Relaxed structures: amorphous C52H27Si21 at 2.401 g/cm³

A learned potential made each cell by melting and quenching, and DFT then relaxed it at 0 K.

A cell of the glass, at a fixed density (C65H34Si26), relaxed in r2SCAN+rVV10:
125
Lattice="10.2238 0 0 0 10.2238 0 0 0 10.2238" pbc="T T T"
C 3.86 2.244 0.082
H 6.14 6.054 0.07
C 3.514 8.33 0.13
C 2.759 3.316 0.218
C 9.549 7.116 0.151
C 8.225 9.101 0.2
C 6.884 8.368 0.342
C 2.054 0.07 0.439
H 8.166 10.132 0.547
C 1.491 2.551 0.644
Si 0.093 5.466 0.626
H 7.945 1.544 0.868
H 3.706 1.598 0.939
H 1.726 5.718 0.903
H 5.844 0.483 0.953
Si 5.924 3.832 0.989
Si 3.126 4.983 1.043
C 9.3 8.369 1.017
H 10.215 8.982 0.998
Si 8.735 2.742 1.131
H 7.933 5.111 1.079
C 3.952 8.335 1.503
C 7.631 4.186 1.599
C 6.51 7.936 1.744
C 2.298 10.173 1.815
C 1.232 2.316 2.126
H 1.541 7.777 2.057
H 4.397 0.963 2.168
C 5.208 7.734 2.177
H 0.489 6.42 2.255
H 6.685 0.137 2.435
C 8.92 8.105 2.405
C 3.104 9.127 2.389
H 6.821 1.883 2.535
C 9.942 2.641 2.494
C 1.7 0.948 2.579
C 7.618 7.81 2.711
C 5.231 4.048 2.772
Si 9.972 4.527 2.803
C 0.962 7.238 2.79
C 6.374 1.016 3.015
C 4.872 1.121 3.126
Si 3.993 5.409 3.264
Si 6.939 4.548 3.379
C 10.035 8.025 3.379
H 8.864 5.306 3.456
C 5.063 6.967 3.487
H 0.213 9.046 3.482
H 8.819 9.994 3.498
Si 2.048 3.175 3.714
H 4.498 0.334 3.782
C 2.968 8.934 3.793
C 1.627 0.737 3.927
Si 4.439 2.764 3.864
C 7.445 7.306 4.037
Si 9.508 2.006 4.139
C 1.003 4.637 4.16
Si 1.799 6.33 4.186
C 6.34 6.425 4.21
C 8.799 0.336 4.427
C 2.074 9.761 4.474
Si 7.016 0.638 4.678
C 1.129 1.846 4.695
Si 3.862 7.642 4.797
C 9.727 7.586 4.771
H 6.236 9.638 4.978
C 8.409 7.46 5.115
Si 8.011 3.465 5.234
H 9.343 10.026 5.202
Si 3.808 5.298 5.64
C 0.712 7.15 5.607
C 5.136 2.446 5.667
H 4.579 1.501 5.804
Si 0.105 4.35 5.83
C 1.669 9.537 5.809
C 6.656 2.108 5.878
H 2.375 5.126 5.952
C 1.229 1.742 6.117
Si 6.287 6.232 6.255
C 1.39 8.281 6.361
C 7.853 7.275 6.507
C 1.506 0.452 6.635
C 0.378 6.029 6.648
H 9.035 1.247 6.924
C 0.795 2.845 6.89
Si 4.837 7.875 6.927
C 6.876 1.145 7.025
Si 4.541 3.615 7.07
H 9.454 9.265 7.068
C 7.453 8.601 7.157
H 4.838 0.505 7.259
H 8.582 3.305 7.289
C 5.891 0.257 7.379
C 6.186 9.06 7.362
C 8.255 0.781 7.527
Si 9.052 6.36 7.626
C 1.63 8.094 7.732
C 8.548 9.472 7.655
C 1.565 0.257 8.009
Si 1.673 6.22 8.022
Si 6.246 4.703 8.147
C 0.809 2.631 8.273
Si 8.429 4.258 8.413
H 8.367 1.236 8.523
C 1.948 9.206 8.538
Si 3.007 4.267 8.731
C 1.287 1.38 8.793
Si 3.845 7.135 8.957
C 9.283 7.479 9.09
C 8.95 8.97 9.058
H 5.611 2.728 9.182
H 9.903 9.486 9.255
H 3.585 1.641 9.435
H 1.088 6.131 9.383
H 5.115 0.352 9.601
H 6.793 0.815 9.73
C 4.124 5.494 9.728
Si 10.223 3.446 9.78
C 5.606 5.184 9.905
C 2.489 9.221 9.867
H 6.979 7.464 9.952
H 6.066 8.918 10.11
C 5.825 0.932 10.196
C 1.478 1.255 10.165
C 5.368 2.37 10.196

A cell of the glass, at a fixed density (C65H34Si26), relaxed in r2SCAN+rVV10:
125
Lattice="10.2238 0 0 0 10.2238 0 0 0 10.2238" pbc="T T T"
H 4.144 9.724 0.01
H 0.117 2.124 0.097
H 0.578 7.489 0.253
Si 7.91 9.626 0.513
H 8.746 2.572 0.648
C 9.524 5.119 0.551
H 9.04 0.321 0.758
C 6.474 1.582 0.76
H 5.525 9.857 0.941
C 3.224 3.229 1.147
C 3.755 4.522 1.136
C 8.44 7.948 1.105
C 2.288 0.609 1.161
C 1.739 9.435 1.192
C 6.41 0.188 1.265
C 6.812 3.934 1.313
H 0.661 9.489 1.329
Si 6.962 6.794 1.43
C 6.455 2.578 1.823
H 6.18 4.635 1.874
H 0.348 2.275 1.95
Si 8.528 4.554 1.978
H 0.176 7.541 2.034
Si 4.655 7.659 1.978
H 2.16 8.871 2.016
H 5.408 2.577 2.186
C 2.823 1.168 2.347
C 9.452 7.994 2.318
H 6.382 0.255 2.357
C 3.199 2.517 2.383
H 1.59 4.777 2.353
H 9.664 9.019 2.614
H 1.76 7.182 2.653
Si 4.454 4.955 2.816
C 7.624 5.894 2.873
C 0.014 2.343 2.989
C 9.286 3.51 3.234
C 3.787 6.576 3.297
C 9.701 1.026 3.449
C 1.708 5.117 3.391
C 2.236 6.592 3.431
H 0.958 2.468 3.539
Si 5.91 8.704 3.541
H 0.217 0.242 3.61
C 2.886 0.423 3.64
Si 7.231 2.41 3.609
H 2.411 9.662 3.605
C 3.514 3.261 3.682
Si 8.626 7.133 3.713
C 8.418 0.868 3.826
Si 6.625 4.732 3.975
C 2.734 4.343 4.134
Si 0.075 4.633 4.321
C 7.624 8.592 4.307
Si 4.569 0.123 4.425
H 2.343 0.979 4.424
C 7.839 10.011 4.576
C 5.764 1.56 4.765
Si 4.654 6.811 4.968
C 9.483 6.177 5.062
Si 1.987 7.153 5.222
Si 4.585 2.836 5.256
H 10.033 8.267 5.348
C 0.172 7.281 5.697
Si 6.618 7.778 5.693
C 0.582 3.617 5.817
Si 8.035 5.058 5.813
H 9.495 10.201 5.834
Si 6.74 0.48 5.906
Si 2.74 5.091 5.993
C 3.525 8.001 5.977
C 4.225 9.4 6.048
H 3.605 2.203 6.189
C 8.54 3.243 6.246
C 9.816 2.703 6.251
Si 5.2 4.948 6.417
C 5.724 9.25 6.506
C 10.18 0.25 6.63
C 1.662 3.815 6.649
H 3.668 10.073 6.718
C 0.186 1.544 6.935
H 1.662 9.368 7.024
C 7.548 2.742 7.131
C 6.869 5.065 7.285
C 7.459 1.332 7.417
H 8.465 0.951 7.533
Si 0.264 7.645 7.514
C 0.638 9.466 7.45
C 3.81 5.336 7.588
Si 3.457 7.161 7.674
C 1.891 3.07 7.845
C 6.89 3.693 7.881
C 1.205 1.855 7.954
H 9.502 5.771 8.173
Si 6.16 8.522 8.168
H 5.597 0.758 8.307
Si 7.282 6.516 8.336
C 9.127 6.786 8.412
H 8.172 9.604 8.366
C 1.806 7.223 8.521
C 6.647 0.906 8.622
H 3.779 10.033 8.563
C 2.725 3.459 8.939
H 0.093 4.364 8.938
C 3.474 4.655 8.893
C 4.567 8.029 8.901
C 0.801 9.89 8.891
C 1.437 0.989 9.016
H 1.711 6.259 9.03
C 7.277 9.745 8.997
H 9.066 2.302 9.159
C 6.56 3.368 9.227
C 3.756 9.252 9.33
H 10.058 9.872 9.412
C 6.578 1.955 9.684
Si 1.991 8.716 9.686
C 9.828 4.147 9.891
C 6.628 5.862 10.009
C 9.474 2.726 10.078
C 3.858 5.205 10.133
Si 4.895 6.695 10.125
C 2.154 1.393 10.186
C 2.707 2.695 10.159
C 6.6 4.37 10.173
Si 9.494 6.866 10.219

A cell of the glass, at a fixed density (C63H32Si26), relaxed in r2SCAN+rVV10:
121
Lattice="10.1661 0 0 0 10.1661 0 0 0 10.1661" pbc="T T T"
Si 1.545 9.682 0.047
C 2.597 1.114 0.057
C 4.942 3.331 0.093
H 0.701 6.854 0.349
C 4.081 6.989 0.266
Si 5.913 7.433 0.342
C 8.701 3.493 0.672
Si 4.094 0.092 0.829
C 7.287 3.087 0.859
H 8.877 4.384 1.246
Si 1.737 2.182 1.3
H 0.549 4.774 1.323
C 4.61 3.221 1.422
C 0.964 6.862 1.411
Si 9.668 2.13 1.558
Si 2.823 7.201 1.617
C 9.003 8.364 1.652
C 1.239 9.305 1.85
C 2.758 9.01 1.936
H 8.762 9.411 1.873
Si 3.005 3.822 2.041
C 8.088 6.075 1.969
C 7.891 7.508 2.029
C 6.88 2.811 2.127
C 0.498 5.572 2.064
C 6.507 7.963 2.101
C 0.324 8.09 2.09
C 5.558 3.017 2.424
H 7.199 5.564 2.365
H 0.934 10.155 2.47
H 5.937 7.193 2.647
C 4.605 0.226 2.719
H 7.404 0.255 2.748
C 9.314 5.603 2.743
H 7.598 2.742 2.929
H 1.195 5.297 2.864
C 2.442 2.299 3.073
H 9.095 4.6 3.109
C 3.632 5.114 3.147
C 3.574 9.348 3.09
Si 6.246 9.559 3.074
C 3.385 6.442 3.174
H 0.307 7.91 3.178
H 5.654 5.197 3.611
H 9.371 6.204 3.66
Si 3.992 1.609 3.784
C 5.14 3.177 3.82
Si 9.849 2.272 3.931
C 4.765 4.654 4
H 9.312 9.93 4.115
C 1.486 2.762 4.194
C 3.727 7.232 4.313
C 3.643 8.666 4.279
H 6.784 1.35 4.431
H 6.011 3.015 4.433
H 1.535 3.838 4.364
H 1.567 9.864 4.461
H 6.268 7.679 4.639
C 9.724 0.519 4.797
C 6.406 8.755 4.792
C 8.649 3.312 4.948
H 7.452 8.878 5.101
C 0.976 0.116 5.281
C 4.578 5.142 5.441
C 3.694 0.833 5.473
C 8.347 4.487 5.485
C 3.953 6.508 5.505
C 3.974 9.397 5.54
Si 7.495 1.972 5.572
Si 1.941 1.692 5.683
H 1.475 4.903 5.664
C 5.492 9.239 5.902
C 8.797 0.777 5.981
H 5.864 0.086 6.131
C 7.771 5.489 6.114
H 9.118 7.624 6.32
H 8.345 10.024 6.377
Si 6.159 4.63 6.482
C 3.079 7.064 6.519
Si 3.571 4.075 6.559
Si 4.429 1.945 6.742
C 1.887 4.848 6.681
C 3.211 8.581 6.7
C 6.228 2.648 6.779
Si 1.566 9.516 6.911
C 2.079 6.293 7.132
Si 8.071 7.075 7.234
C 5.532 8.596 7.262
Si 9.825 1.335 7.443
C 1.26 2.455 7.388
H 9.44 9.152 7.39
C 0.976 3.945 7.473
H 2.367 0.424 7.657
C 4.247 8.621 7.814
C 6.789 8.28 7.854
C 0.033 9.72 7.924
C 1.086 6.763 8.022
C 0.009 4.567 8.23
C 4.34 4.607 8.23
C 5.832 5.077 8.204
H 3.777 5.537 8.339
H 5.816 6.168 8.301
Si 6.784 1.926 8.441
C 0.006 6.005 8.435
H 1.146 7.773 8.398
Si 2.921 2.015 8.598
C 8.612 1.958 8.607
Si 8.767 3.715 8.99
C 8.915 6.661 8.958
C 6.931 4.463 9.108
C 3.875 3.651 9.302
C 6.889 8.61 9.348
C 10.017 9.62 9.417
Si 3.599 8.554 9.502
Si 8.774 8.31 9.819
Si 6.391 0.178 9.916
C 6.357 3.31 9.928
H 3.059 4.12 9.879
H 3.955 6.052 9.896
Si 8.772 0.801 10.079
Si 7.587 5.89 10.161

A cell of the glass, at a fixed density (C65H34Si26), relaxed in r2SCAN+rVV10:
125
Lattice="10.2238 0 0 0 10.2238 0 0 0 10.2238" pbc="T T T"
H 9.912 6.47 0.106
C 4.972 0.539 0.188
C 2.848 3.528 0.327
H 8.835 3.946 0.317
H 0.774 5.103 0.264
C 1.734 7.132 0.257
H 9.63 9.973 0.333
H 1.952 0.425 0.404
H 6.467 4.125 0.389
H 8.146 7.536 0.409
C 6.736 9.163 0.379
H 0.862 1.767 0.521
C 3.615 2.374 0.604
C 0.628 6.138 0.569
Si 3.361 6.367 0.801
C 1.165 0.858 1.031
H 9.525 2.08 1.088
H 6.672 2.549 1.093
C 6.905 3.596 1.237
C 2.975 4.611 1.175
C 0.026 10.068 1.236
C 8.396 3.818 1.318
C 5.25 1.071 1.465
Si 1.152 8.536 1.533
C 7.087 9.726 1.588
C 4.393 2.22 1.722
H 8.668 8.35 1.788
C 9.131 2.586 1.959
C 6.392 0.623 2.099
Si 6.342 6.631 2.184
Si 8.468 5.449 2.318
Si 0.163 6.644 2.349
Si 3.312 8.81 2.337
C 8.229 9.165 2.356
C 9.316 10.211 2.521
C 3.412 4.428 2.601
Si 1.824 1.321 2.745
Si 5.996 4.291 2.713
C 4.407 3.234 2.835
C 8.551 1.387 2.863
Si 4.168 6.275 3.086
C 7.042 1.259 3.245
Si 0.271 3.01 3.241
Si 1.868 4.571 3.684
Si 7.241 8.237 3.71
H 8.945 1.619 3.828
C 1.125 6.307 3.923
Si 0.297 0.118 4.005
Si 3.753 0.682 3.99
C 4.446 2.543 4.243
Si 2.323 7.764 4.189
C 6.661 4.261 4.416
Si 8.479 4.616 4.432
Si 6.058 10.148 4.381
Si 6.355 2.482 4.52
H 4.596 7.936 4.734
C 9.53 3.092 4.906
C 3.944 7.053 4.857
C 1.542 9.295 4.954
C 3.849 3.353 5.33
C 2.671 4.088 5.267
C 2.623 0.109 5.411
C 9.389 0.626 5.45
Si 10.191 6.024 5.384
Si 7.57 6.816 5.524
H 0.079 3.501 5.559
H 2.042 1.029 5.693
C 8.902 1.954 5.775
C 7.262 1.95 6.05
C 9.533 8.629 6.021
C 8.727 9.751 6.049
Si 6.069 4.824 6.109
C 0.714 8.969 6.098
C 6.481 0.606 6.176
C 9.182 7.281 6.269
C 2.24 4.835 6.435
C 4.711 3.456 6.508
Si 4.477 6.398 6.558
C 3.366 9.862 6.607
H 5.253 2.532 6.687
C 0.977 5.282 6.666
C 7.412 9.787 6.692
H 8.354 4.721 7.055
Si 4.851 0.442 7.32
C 9.098 2.394 7.268
H 2.389 2.599 7.275
H 9.723 3.292 7.325
C 7.397 4.258 7.311
C 1.243 8.86 7.331
C 7.596 2.735 7.391
C 3.269 5.184 7.416
C 2.643 9.114 7.52
C 4.014 3.91 7.748
H 0.829 5.688 7.664
C 7.055 9.116 7.822
H 0.519 1.187 7.962
C 3.023 2.814 8.145
Si 9.323 7.262 8.128
H 9.18 0.431 8.2
C 9.696 1.386 8.215
H 7.171 4.653 8.306
H 2.835 5.671 8.292
Si 4.693 7.811 8.442
C 0.702 8.094 8.406
C 5.699 9.407 8.389
C 3.857 1.615 8.485
H 4.714 4.08 8.578
C 7.038 2.221 8.685
H 9.104 5.921 8.717
C 3.003 8.405 8.7
C 8.009 8.431 8.707
H 7.115 1.141 8.776
H 6.014 2.53 8.874
H 1.663 4.297 8.903
H 8.697 9.238 9.018
H 9.653 1.768 9.237
C 1.811 7.828 9.219
C 2.122 3.378 9.252
H 1.295 2.682 9.405
H 7.65 2.64 9.482
H 6.177 5.421 9.548
C 4.003 1.401 9.809
C 5.757 9.788 9.827
C 7.372 7.97 9.995
Si 5.857 6.751 10.114

A cell of the glass, at a fixed density (C65H34Si26), relaxed in r2SCAN+rVV10:
125
Lattice="10.2238 0 0 0 10.2238 0 0 0 10.2238" pbc="T T T"
C 1.513 0.943 0.017
H 5.238 6.131 0.129
C 6.295 6.343 0.345
H 2.165 6.82 0.524
Si 9.942 6.821 0.531
C 5.728 3.473 0.592
C 1.438 6.021 0.596
C 4.311 3.559 0.908
H 5.921 8.442 0.875
C 0.112 8.586 0.881
Si 8.869 9.866 0.979
Si 6.893 4.747 1.05
H 3.096 8.412 1.144
Si 9.743 3.501 1.198
C 6.29 7.507 1.343
H 4.209 0.24 1.426
C 1.356 3.835 1.571
H 6.312 0.565 1.698
Si 1.946 1.152 1.844
C 1.585 5.316 1.963
C 3.402 0.067 2.14
C 3.838 3.114 2.085
Si 8.032 8.021 2.12
C 2.875 8.85 2.122
C 9.055 6.432 2.196
C 2.332 2.906 2.31
H 2.617 5.42 2.321
H 5.038 6.1 2.489
C 5.455 7.102 2.474
Si 1.042 8.802 2.475
C 6.352 0.711 2.772
H 8.112 2.567 2.849
C 8.816 3.408 2.902
C 0.678 0.348 2.976
Si 7.906 5.105 2.984
H 5.241 9.088 3.027
H 3.794 0.304 3.13
C 4.793 2.797 3.193
Si 0.366 6.005 3.194
C 3.463 8.045 3.204
H 2.139 2.957 3.39
C 4.904 8.119 3.388
C 5.653 1.694 3.47
C 7.975 8.902 3.705
C 7.131 10.142 3.703
H 4.396 4.749 3.865
C 1.139 7.528 3.922
C 9.814 3.298 4.001
C 0.014 0.789 4.091
C 2.674 7.313 4.085
C 4.865 3.812 4.167
C 10.216 4.642 4.48
C 0.061 2.171 4.62
C 7.516 5.848 4.715
Si 7.119 7.649 4.794
C 5.319 7.991 4.82
Si 9.332 9.544 4.872
C 6.97 0.405 4.971
C 5.91 1.417 4.955
H 0.911 4.544 5.034
H 2.517 4.499 4.954
C 3.363 6.466 4.994
H 2.543 10.058 4.96
H 4.982 0.89 5.226
C 0.437 8.098 5.216
H 3.104 2.189 5.268
H 5.103 8.921 5.349
C 5.535 3.8 5.361
C 4.705 6.808 5.519
H 8.213 2.786 5.646
C 2.787 5.292 5.649
Si 9.109 5.606 5.609
H 1.212 8.67 5.732
Si 6.065 5.417 5.9
C 2.827 0.149 5.965
C 6.078 2.546 5.95
C 7.845 0.014 6.078
C 2.692 1.66 6.137
C 0.044 6.952 6.175
H 3.844 10.026 6.155
H 3.519 4.837 6.323
Si 0.902 2.206 6.354
C 7.549 2.558 6.482
H 4.49 7.117 6.558
H 2.205 9.839 6.686
H 5.451 2.298 6.809
Si 1.494 5.985 6.797
Si 7.572 8.484 6.796
H 8.856 4.846 6.861
H 3.263 2 7.002
C 7.92 1.18 7.098
H 2.294 7.086 7.316
C 6.521 5.257 7.742
Si 9.497 7.712 7.692
Si 9.706 0.993 7.773
Si 0.898 4.053 7.916
Si 7.632 3.731 7.955
H 5.543 4.944 8.146
C 6.727 8.354 8.425
C 9.804 9.436 8.366
C 7.101 0.981 8.461
H 4.778 6.528 8.515
C 5.282 8.605 8.509
C 5.571 0.814 8.555
C 4.425 7.535 8.631
C 4.742 9.909 8.593
Si 7.167 6.609 8.944
C 3.094 7.705 8.945
C 3.378 10.079 9.011
C 4.981 1.948 9.079
C 9.041 6.531 9.14
H 2.513 6.823 9.088
C 2.558 8.946 9.145
C 7.266 2.325 9.19
H 4.039 4.253 9.155
Si 7.936 9.633 9.177
Si 9.288 4.643 9.262
C 2.79 1.106 9.446
C 3.627 2.204 9.381
C 5.988 2.713 9.732
Si 0.905 9.436 9.72
C 3.497 3.634 9.888
H 7.999 2.325 9.996
Si 1.812 4.325 10.021
Si 9.993 1.605 10.1
